Relaxed structures: P63/mmc ZrNi3(10-10) on P63mc GaN(10-10)

3 cells of ZrNi3(10-10) on 4 of GaN(10-10), with [1-210] along [0001]; the film is strained by −0.5% and −1.2% in the plane and +0.9% along its normal. The learned potential PET-MAD placed the film on the substrate, for up to three pairs of terminations. DFT then relaxed up to 6 Å on each side of the interface, with the rest of the substrate held and the rest of the film rigid, and the same atoms of each slab alone.

The interface (56 Ga, 56 N, 54 Ni and 18 Zr atoms), relaxed in r2SCAN+rVV10:
184
Lattice="0 5.1828 0 -12.7295 0 0 0 0 44.8" pbc="T T F"
N -9.547 3.224 6.602
N -6.364 3.224 6.602
N -3.182 3.224 6.602
N 0 3.224 6.602
Ga -9.548 5.015 6.865
Ga -6.366 5.015 6.865
Ga -3.183 5.015 6.865
Ga -0.001 5.015 6.865
Ga -11.137 2.605 7.406
Ga -7.954 2.605 7.406
Ga -4.772 2.605 7.406
Ga -1.59 2.605 7.406
N -11.139 0.658 7.48
N -7.957 0.658 7.48
N -4.774 0.658 7.48
N -1.592 0.658 7.48
N -11.137 3.223 9.326
N -7.955 3.223 9.326
N -4.773 3.223 9.326
N -1.59 3.223 9.326
Ga -11.139 5.163 9.38
Ga -7.957 5.163 9.38
Ga -4.774 5.163 9.38
Ga -1.592 5.163 9.38
N -9.549 0.646 10.244
N -6.367 0.646 10.244
N -3.184 0.646 10.244
N -0.002 0.646 10.244
Ga -9.546 2.606 10.234
Ga -6.364 2.606 10.234
Ga -3.181 2.606 10.234
Ga 0.001 2.606 10.234
Ga -9.547 0 12.083
Ga -6.365 0 12.083
Ga -3.182 0 12.083
Ga 0 0 12.083
N -9.547 3.23 12.083
N -6.365 3.23 12.083
N -3.182 3.23 12.083
N 0 3.23 12.083
N -11.138 0.639 13.001
N -7.956 0.639 13.001
N -4.774 0.639 13.001
N -1.591 0.639 13.001
Ga -11.138 2.591 13.001
Ga -7.956 2.591 13.001
Ga -4.774 2.591 13.001
Ga -1.591 2.591 13.001
Ga -11.138 0 14.839
Ga -7.956 0 14.839
Ga -4.774 0 14.839
Ga -1.591 0 14.839
N -11.138 3.23 14.839
N -7.956 3.23 14.839
N -4.774 3.23 14.839
N -1.591 3.23 14.839
N -9.547 0.639 15.757
N -6.365 0.639 15.757
N -3.182 0.639 15.757
N 0 0.639 15.757
Ga -9.547 2.591 15.757
Ga -6.365 2.591 15.757
Ga -3.182 2.591 15.757
Ga 0 2.591 15.757
Ga -9.547 0 17.595
Ga -6.365 0 17.595
Ga -3.182 0 17.595
Ga 0 0 17.595
N -9.547 3.23 17.595
N -6.365 3.23 17.595
N -3.182 3.23 17.595
N 0 3.23 17.595
N -11.138 0.639 18.514
N -7.956 0.639 18.514
N -4.774 0.639 18.514
N -1.591 0.639 18.514
Ga -11.138 2.591 18.514
Ga -7.956 2.591 18.514
Ga -4.774 2.591 18.514
Ga -1.591 2.591 18.514
N -4.776 3.227 20.341
N -1.588 3.227 20.341
Ga -4.79 5.169 20.319
Ga -1.575 5.169 20.319
Ga -11.142 -0.001 20.363
N -11.148 3.226 20.366
N -7.945 3.225 20.366
Ga -7.951 5.182 20.363
N -3.182 0.645 21.164
Ga -3.182 2.582 21.247
N -9.547 0.639 21.266
N -6.344 0.635 21.267
N -0.02 0.635 21.267
Ga -9.547 2.591 21.284
Ga -6.346 2.586 21.297
Ga -0.018 2.586 21.297
Ga -3.182 5.15 22.926
Ga -9.546 0.012 23.114
Ga -6.269 0 23.105
Ga -0.094 0 23.105
N -9.546 3.243 23.122
N -6.3 3.234 23.138
N -3.182 3.232 23.061
N -0.063 3.234 23.138
N -11.186 0.658 23.937
N -7.907 0.658 23.937
N -4.665 0.631 24.025
N -1.699 0.63 24.023
Ga -11.152 2.664 24.081
Ga -7.94 2.664 24.081
Ga -4.726 2.627 24.172
Ga -1.638 2.627 24.17
Zr -3.179 0.438 25.676
Zr -11.575 0.412 25.976
Zr -7.513 0.412 25.975
Ni -3.178 3.027 26.162
Ni -11.644 3.025 26.353
Ni -7.444 3.024 26.352
Ni -5.317 1.843 26.81
Ni -1.041 1.843 26.811
Ni -5.309 4.195 26.811
Ni -1.05 4.196 26.813
Ni -9.544 1.83 26.907
Ni -9.544 4.19 26.912
Ni -3.18 1.772 28.204
Ni -3.18 4.265 28.21
Ni -11.683 1.766 28.348
Ni -7.406 1.766 28.347
Ni -11.683 4.263 28.361
Ni -7.406 4.263 28.36
Zr -5.276 0.421 29.047
Zr -1.084 0.421 29.047
Ni -5.287 3.013 28.992
Ni -1.074 3.013 28.993
Zr -9.545 0.419 29.094
Ni -9.545 3.01 29.063
Zr -11.676 3.009 30.629
Zr -7.414 3.009 30.629
Zr -3.18 3.01 30.578
Ni -11.678 0.418 30.739
Ni -7.412 0.418 30.739
Ni -3.18 0.418 30.734
Ni -9.545 1.635 31.442
Ni -5.302 1.635 31.442
Ni -1.058 1.635 31.442
Ni -9.545 4.385 31.443
Ni -5.302 4.385 31.443
Ni -1.059 4.385 31.443
Ni -11.666 1.635 32.857
Ni -7.423 1.635 32.857
Ni -3.18 1.635 32.857
Ni -11.666 4.385 32.857
Ni -7.423 4.385 32.857
Ni -3.18 4.385 32.857
Ni -9.544 0.419 33.567
Ni -5.301 0.419 33.567
Ni -1.058 0.419 33.567
Zr -9.544 3.01 33.663
Zr -5.301 3.01 33.663
Zr -1.058 3.01 33.663
Zr -11.665 0.42 35.232
Zr -7.422 0.42 35.232
Zr -3.179 0.42 35.232
Ni -11.666 3.011 35.276
Ni -7.423 3.011 35.276
Ni -3.18 3.011 35.276
Ni -9.543 1.772 35.987
Ni -5.3 1.772 35.987
Ni -1.057 1.772 35.987
Ni -9.542 4.252 35.986
Ni -5.299 4.252 35.986
Ni -1.056 4.252 35.986
Ni -11.666 1.819 37.452
Ni -7.423 1.819 37.452
Ni -3.179 1.819 37.452
Ni -11.664 4.204 37.453
Ni -7.421 4.204 37.453
Ni -3.178 4.204 37.453
Ni -9.545 3.01 38.015
Ni -5.302 3.01 38.015
Ni -1.059 3.01 38.015
Zr -9.542 0.42 38.198
Zr -5.298 0.42 38.198
Zr -1.055 0.42 38.198

The strained slab of P63/mmc ZrNi3(10-10) alone (54 Ni and 18 Zr atoms), relaxed in r2SCAN+rVV10:
72
Lattice="0 5.1828 0 -12.7295 0 0 0 0 25.6" pbc="T T F"
Zr -11.666 0.41 6.737
Zr -7.423 0.41 6.737
Zr -3.18 0.409 6.737
Ni -11.667 3.001 6.935
Ni -7.423 3.001 6.935
Ni -3.18 3.001 6.935
Ni -9.545 1.804 7.496
Ni -5.302 1.804 7.496
Ni -1.059 1.804 7.496
Ni -9.545 4.198 7.496
Ni -5.302 4.198 7.496
Ni -1.059 4.198 7.496
Ni -11.667 1.761 8.958
Ni -7.424 1.761 8.958
Ni -3.181 1.761 8.958
Ni -11.667 4.241 8.958
Ni -7.424 4.241 8.958
Ni -3.181 4.241 8.958
Zr -9.546 0.41 9.719
Zr -5.303 0.41 9.719
Zr -1.059 0.41 9.719
Ni -9.546 3.001 9.668
Ni -5.303 3.001 9.668
Ni -1.059 3.001 9.668
Zr -11.668 3 11.282
Zr -7.424 3 11.282
Zr -3.181 3 11.282
Ni -11.667 0.409 11.384
Ni -7.424 0.409 11.384
Ni -3.181 0.409 11.384
Ni -9.546 1.625 12.093
Ni -5.303 1.625 12.093
Ni -1.06 1.625 12.093
Ni -9.546 4.375 12.094
Ni -5.303 4.375 12.094
Ni -1.06 4.375 12.094
Ni -11.667 1.625 13.508
Ni -7.424 1.625 13.508
Ni -3.181 1.625 13.508
Ni -11.667 4.375 13.508
Ni -7.424 4.375 13.508
Ni -3.181 4.375 13.508
Ni -9.546 0.409 14.218
Ni -5.302 0.409 14.218
Ni -1.059 0.409 14.218
Zr -9.546 3 14.314
Zr -5.302 3 14.314
Zr -1.059 3 14.314
Zr -11.666 0.41 15.883
Zr -7.423 0.41 15.883
Zr -3.18 0.41 15.883
Ni -11.667 3.001 15.928
Ni -7.424 3.001 15.928
Ni -3.181 3.001 15.928
Ni -9.544 1.762 16.638
Ni -5.301 1.762 16.638
Ni -1.058 1.762 16.638
Ni -9.543 4.242 16.637
Ni -5.3 4.242 16.637
Ni -1.057 4.242 16.637
Ni -11.667 1.809 18.103
Ni -7.424 1.809 18.103
Ni -3.18 1.809 18.103
Ni -11.665 4.194 18.104
Ni -7.422 4.194 18.104
Ni -3.179 4.194 18.104
Ni -9.546 3 18.666
Ni -5.303 3 18.666
Ni -1.06 3 18.666
Zr -9.543 0.41 18.849
Zr -5.299 0.41 18.849
Zr -1.056 0.41 18.849

The interface (56 Ga, 56 N, 54 Ni and 18 Zr atoms), relaxed in r2SCAN+rVV10:
184
Lattice="0 5.1828 0 -12.7295 0 0 0 0 44.8" pbc="T T F"
N -9.547 3.224 6.762
N -6.364 3.224 6.762
N -3.182 3.224 6.762
N 0 3.224 6.762
Ga -9.548 5.015 7.026
Ga -6.366 5.015 7.026
Ga -3.183 5.015 7.026
Ga -0.001 5.015 7.026
N -11.139 0.658 7.641
N -7.957 0.658 7.641
N -4.774 0.658 7.641
N -1.592 0.658 7.641
Ga -11.137 2.605 7.567
Ga -7.954 2.605 7.567
Ga -4.772 2.605 7.567
Ga -1.59 2.605 7.567
N -11.137 3.223 9.487
N -7.955 3.223 9.487
N -4.773 3.223 9.487
N -1.59 3.223 9.487
Ga -11.139 5.163 9.541
Ga -7.957 5.163 9.541
Ga -4.774 5.163 9.541
Ga -1.592 5.163 9.541
N -9.549 0.646 10.405
N -6.367 0.646 10.405
N -3.184 0.646 10.405
N -0.002 0.646 10.405
Ga -9.546 2.606 10.395
Ga -6.364 2.606 10.395
Ga -3.181 2.606 10.395
Ga 0.001 2.606 10.395
Ga -9.547 0 12.244
Ga -6.365 0 12.244
Ga -3.182 0 12.244
Ga 0 0 12.244
N -9.547 3.23 12.244
N -6.365 3.23 12.244
N -3.182 3.23 12.244
N 0 3.23 12.244
N -11.138 0.639 13.162
N -7.956 0.639 13.162
N -4.774 0.639 13.162
N -1.591 0.639 13.162
Ga -11.138 2.591 13.162
Ga -7.956 2.591 13.162
Ga -4.774 2.591 13.162
Ga -1.591 2.591 13.162
Ga -11.138 0 15
Ga -7.956 0 15
Ga -4.774 0 15
Ga -1.591 0 15
N -11.138 3.23 15
N -7.956 3.23 15
N -4.774 3.23 15
N -1.591 3.23 15
N -9.547 0.639 15.918
N -6.365 0.639 15.918
N -3.182 0.639 15.918
N 0 0.639 15.918
Ga -9.547 2.591 15.918
Ga -6.365 2.591 15.918
Ga -3.182 2.591 15.918
Ga 0 2.591 15.918
Ga -9.547 0 17.756
Ga -6.365 0 17.756
Ga -3.182 0 17.756
Ga 0 0 17.756
N -9.547 3.23 17.756
N -6.365 3.23 17.756
N -3.182 3.23 17.756
N 0 3.23 17.756
N -11.138 0.639 18.674
N -7.956 0.639 18.674
N -4.774 0.639 18.674
N -1.591 0.639 18.674
Ga -11.138 2.591 18.674
Ga -7.956 2.591 18.674
Ga -4.774 2.591 18.674
Ga -1.591 2.591 18.674
Ga -11.137 0 20.509
Ga -7.945 0.002 20.511
Ga -4.77 0.006 20.525
Ga -1.598 0.003 20.512
N -11.138 3.235 20.492
N -7.939 3.237 20.495
N -4.769 3.236 20.509
N -1.604 3.237 20.496
N -12.726 0.647 21.431
N -9.542 0.646 21.435
N -6.371 0.646 21.449
N -3.173 0.647 21.448
Ga -9.534 2.591 21.367
Ga -6.354 2.596 21.429
Ga -3.184 2.599 21.439
Ga -0.013 2.593 21.376
N -9.539 3.253 23.168
N -0.008 3.253 23.178
Ga -12.727 0.021 23.273
Ga -9.537 0.024 23.277
Ga -6.371 0.017 23.3
Ga -3.164 0.021 23.3
N -6.366 3.246 23.252
N -3.172 3.25 23.265
Ga -11.133 2.69 24.088
N -4.771 0.653 24.191
Ga -8.014 2.672 24.189
Ga -1.531 2.668 24.233
N -11.126 0.588 24.283
N -7.972 0.631 24.314
N -1.563 0.649 24.275
Ga -4.771 2.644 24.283
Ni -7.008 4.146 25.943
Ni -11.237 4.306 25.875
Ni -6.971 1.695 26.05
Ni -2.753 4.106 25.984
Ni -11.244 1.672 26.104
Ni -2.776 1.724 26.082
Zr -4.86 0.343 26.35
Zr -0.701 0.361 26.407
Zr -9.062 0.364 26.454
Ni -9.108 2.979 26.594
Ni -0.635 2.983 26.614
Ni -4.888 2.97 26.667
Zr -11.235 3.044 28.222
Zr -7.02 3.015 28.231
Zr -2.738 3.01 28.245
Ni -11.241 0.427 28.275
Ni -6.987 0.409 28.263
Ni -2.759 0.404 28.258
Ni -9.123 1.607 28.964
Ni -4.878 1.6 28.969
Ni -0.623 1.607 28.965
Ni -9.117 4.418 28.978
Ni -4.877 4.397 28.978
Ni -0.63 4.415 28.978
Ni -11.238 1.624 30.42
Ni -6.998 1.615 30.416
Ni -2.752 1.612 30.417
Ni -11.239 4.4 30.426
Ni -6.996 4.396 30.422
Ni -2.753 4.397 30.422
Ni -9.118 0.415 31.105
Ni -4.875 0.415 31.105
Ni -0.631 0.415 31.105
Zr -9.117 3.007 31.224
Zr -4.874 3.007 31.224
Zr -0.631 3.007 31.224
Zr -11.239 0.415 32.733
Zr -6.996 0.415 32.733
Zr -2.753 0.415 32.733
Ni -11.239 3.007 32.852
Ni -6.996 3.007 32.852
Ni -2.753 3.007 32.852
Ni -9.117 1.792 33.559
Ni -4.874 1.792 33.559
Ni -0.631 1.792 33.559
Ni -9.118 4.224 33.558
Ni -4.875 4.224 33.558
Ni -0.632 4.224 33.558
Ni -11.239 1.8 34.971
Ni -6.996 1.8 34.971
Ni -2.753 1.8 34.971
Ni -11.239 4.214 34.972
Ni -6.996 4.214 34.972
Ni -2.753 4.214 34.972
Ni -9.117 3.007 35.672
Ni -4.874 3.007 35.672
Ni -0.631 3.007 35.672
Zr -9.118 0.416 35.831
Zr -4.875 0.416 35.831
Zr -0.631 0.416 35.831
Zr -11.238 3.007 37.309
Zr -6.995 3.007 37.309
Zr -2.752 3.007 37.309
Ni -11.24 0.415 37.427
Ni -6.997 0.415 37.427
Ni -2.754 0.415 37.427
Ni -9.117 1.634 38.046
Ni -4.873 1.634 38.046
Ni -0.63 1.634 38.046
Ni -9.118 4.377 38.045
Ni -4.875 4.377 38.045
Ni -0.632 4.377 38.045

The strained slab of P63/mmc ZrNi3(10-10) alone (54 Ni and 18 Zr atoms), relaxed in r2SCAN+rVV10:
72
Lattice="0 5.1828 0 -12.7295 0 0 0 0 25.6" pbc="T T F"
Ni -11.231 1.781 6.674
Ni -6.988 1.781 6.674
Ni -2.745 1.781 6.674
Ni -11.231 4.243 6.673
Ni -6.988 4.243 6.673
Ni -2.744 4.243 6.673
Ni -9.109 3.012 7.215
Ni -4.866 3.012 7.215
Ni -0.623 3.012 7.215
Zr -9.109 0.421 7.502
Zr -4.866 0.421 7.502
Zr -0.623 0.421 7.502
Zr -11.231 3.012 8.9
Zr -6.987 3.012 8.9
Zr -2.744 3.012 8.9
Ni -11.231 0.421 9.099
Ni -6.988 0.421 9.099
Ni -2.744 0.421 9.099
Ni -9.109 1.635 9.813
Ni -4.866 1.635 9.813
Ni -0.623 1.635 9.813
Ni -9.109 4.39 9.813
Ni -4.866 4.39 9.813
Ni -0.623 4.39 9.813
Ni -11.231 1.641 11.207
Ni -6.988 1.641 11.207
Ni -2.744 1.641 11.207
Ni -11.231 4.384 11.207
Ni -6.988 4.384 11.207
Ni -2.744 4.384 11.207
Ni -9.109 0.421 11.926
Ni -4.866 0.421 11.926
Ni -0.623 0.421 11.926
Zr -9.109 3.012 12.045
Zr -4.866 3.012 12.045
Zr -0.623 3.012 12.045
Zr -11.231 0.421 13.555
Zr -6.988 0.421 13.555
Zr -2.744 0.421 13.555
Ni -11.231 3.012 13.673
Ni -6.988 3.012 13.673
Ni -2.744 3.012 13.673
Ni -9.109 1.797 14.381
Ni -4.866 1.797 14.381
Ni -0.623 1.797 14.381
Ni -9.11 4.229 14.38
Ni -4.866 4.229 14.38
Ni -0.623 4.229 14.38
Ni -11.231 1.806 15.792
Ni -6.988 1.806 15.792
Ni -2.745 1.806 15.792
Ni -11.231 4.22 15.793
Ni -6.988 4.22 15.793
Ni -2.745 4.22 15.793
Ni -9.109 3.013 16.493
Ni -4.866 3.013 16.493
Ni -0.623 3.013 16.493
Zr -9.109 0.421 16.652
Zr -4.866 0.421 16.652
Zr -0.623 0.421 16.652
Zr -11.23 3.012 18.13
Zr -6.987 3.012 18.13
Zr -2.743 3.012 18.13
Ni -11.232 0.421 18.248
Ni -6.988 0.421 18.248
Ni -2.745 0.421 18.248
Ni -9.108 1.64 18.867
Ni -4.865 1.64 18.867
Ni -0.622 1.64 18.867
Ni -9.11 4.383 18.866
Ni -4.866 4.383 18.866
Ni -0.623 4.383 18.866
